Relaxed surfaces of NiV2O6 (C2/m)

Miller indices refer to the conventional cell with roughly a = 9.2 Å, b = 3.5 Å, c = 6.6 Å, beta = 111.6°. A slab's termination, or an adsorbate's site, needn't be the most stable one. Unless it was free, the lattice is the bulk crystal's, which may come from another functional.

A (001) slab (2 Ni, 12 O and 4 V atoms), relaxed in r2SCAN+U with the first 6 atoms held:
18
Lattice="3.4163 0 0 -1.7081 4.6466 0 0 0 26.2836" pbc="T T F"
O 0 3.362 11.693
V 0 1.758 12.123
O 1.708 1.567 12.748
O 0 0.142 13.535
V 0 4.598 14.16
O 0 2.995 14.591
O 0 2.637 7.2
V 1.708 2.397 7.876
O 1.708 0.844 8.377
O 1.708 3.344 9.262
Ni 0 4.402 10.013
O 0 0.868 10.709
O 1.708 0.842 15.575
Ni 0 1.954 16.27
O 1.708 3.012 17.022
O 0 0.865 17.907
V 1.708 3.958 18.408
O 0 3.718 19.084

A (10-1) slab (8 Ni, 48 O and 16 V atoms), relaxed in r2SCAN+U with the first 32 atoms held:
72
Lattice="3.4163 0 0 0 18.5484 0 0 0 26.3487" pbc="T T F"
O 0 8.505 10.811
O 0 17.779 10.811
O 1.708 3.702 11.364
V 1.708 8.786 11.401
O 1.708 12.977 11.364
V 1.708 18.06 11.401
Ni 0 2.413 11.607
Ni 0 11.687 11.607
V 1.708 5.315 11.813
V 1.708 14.589 11.813
O 1.708 1.124 11.85
O 1.708 10.398 11.85
O 0 5.596 12.403
O 0 14.87 12.403
O 1.708 7.892 12.801
O 1.708 17.166 12.801
O 0 2.778 13.548
O 0 12.052 13.548
O 1.708 5.074 13.945
O 1.708 14.348 13.945
O 0 0.272 14.498
V 0 5.355 14.535
O 0 9.546 14.498
V 0 14.629 14.535
Ni 1.708 8.257 14.741
Ni 1.708 17.531 14.741
V 0 1.884 14.947
V 0 11.158 14.947
O 0 6.968 14.984
O 0 16.242 14.984
O 1.708 2.165 15.537
O 1.708 11.439 15.537
O 0 0.48 7.455
O 1.708 2.66 7.525
O 0 9.755 7.455
O 1.708 11.934 7.525
O 0 7.072 8.103
O 0 16.346 8.103
V 0 2.798 8.151
V 0 12.072 8.151
O 0 4.525 8.356
O 0 13.799 8.356
Ni 1.708 5.801 8.47
Ni 1.708 15.075 8.47
V 0 8.694 8.677
V 0 17.968 8.677
O 1.708 8.938 9.303
O 1.708 18.212 9.303
O 0 2.168 9.665
O 0 11.442 9.665
O 1.708 6.168 10.387
O 1.708 15.442 10.387
O 0 4.502 15.962
O 0 13.776 15.962
O 1.708 8.502 16.683
O 1.708 17.776 16.683
O 0 1.732 17.045
O 0 11.006 17.045
V 1.708 1.976 17.671
V 1.708 11.25 17.671
Ni 0 4.869 17.878
Ni 0 14.143 17.878
O 1.708 6.145 17.993
O 1.708 15.419 17.993
O 1.708 3.598 18.245
V 1.708 7.872 18.198
O 1.708 12.872 18.245
V 1.708 17.146 18.198
O 0 8.01 18.823
O 0 17.284 18.823
O 1.708 0.915 18.893
O 1.708 10.19 18.893

A (20-3) slab (10 Ni, 60 O and 20 V atoms), relaxed in r2SCAN+U with the first 44 atoms held:
90
Lattice="3.4163 0 0 0 26.1712 0 0 0 28.7358" pbc="T T F"
O 1.708 11.028 11.722
O 0 24.114 11.722
V 0 7.691 11.931
V 1.708 20.776 11.931
V 0 11.16 12.363
V 1.708 24.245 12.363
O 1.708 7.822 12.571
O 0 20.908 12.571
O 1.708 4.812 13.008
O 0 17.898 13.008
O 0 12.618 13.184
O 1.708 25.703 13.184
Ni 0 0.842 13.257
O 1.708 2.152 13.33
Ni 1.708 13.927 13.257
O 0 15.237 13.33
O 0 9.957 13.507
O 1.708 23.042 13.507
O 0 6.947 13.944
O 1.708 20.032 13.944
V 1.708 3.61 14.152
V 0 16.695 14.152
V 1.708 7.078 14.584
V 0 20.164 14.584
O 0 3.741 14.792
O 1.708 16.827 14.792
O 0 0.731 15.229
O 1.708 13.817 15.229
O 1.708 8.536 15.406
O 0 21.622 15.406
Ni 0 9.846 15.478
Ni 1.708 22.932 15.478
O 1.708 11.156 15.551
O 0 24.241 15.551
O 1.708 5.875 15.728
O 0 18.961 15.728
O 1.708 2.865 16.165
O 0 15.951 16.165
V 1.708 12.614 16.373
V 0 25.699 16.373
V 0 2.997 16.805
V 1.708 16.083 16.805
O 0 12.745 17.013
O 1.708 25.831 17.013
O 1.708 19.331 7.115
V 0 19.462 7.818
O 0 21.034 8.446
O 0 0.078 8.715
O 0 23.52 8.793
Ni 1.708 22.305 8.874
O 0 18.416 9.061
O 1.708 2.138 9.373
O 0 15.132 9.385
V 0 24.995 9.72
V 0 2.113 10.028
V 1.708 15.237 10.091
O 1.708 25.03 10.367
O 0 3.683 10.702
O 1.708 16.762 10.812
O 1.708 21.972 10.773
O 0 8.901 10.885
O 0 6.197 11.034
Ni 0 18.029 11.022
Ni 1.708 4.964 11.085
O 1.708 19.319 11.123
O 0 1.039 11.288
O 1.708 14.142 11.295
O 0 9.648 17.448
O 1.708 22.717 17.441
O 1.708 17.54 17.612
O 0 4.49 17.702
Ni 1.708 5.723 17.651
Ni 0 18.83 17.714
O 0 1.786 17.851
O 1.708 20.097 17.923
O 0 7.005 18.033
O 1.708 14.888 17.963
O 1.708 11.829 18.369
V 1.708 21.622 18.645
V 0 8.575 18.708
V 0 11.865 19.016
O 1.708 8.55 19.362
O 0 21.727 19.351
O 0 18.444 19.674
O 0 13.34 19.943
Ni 1.708 14.555 19.862
O 0 10.611 20.022
O 0 15.826 20.291
V 0 17.398 20.918
O 1.708 17.529 21.621
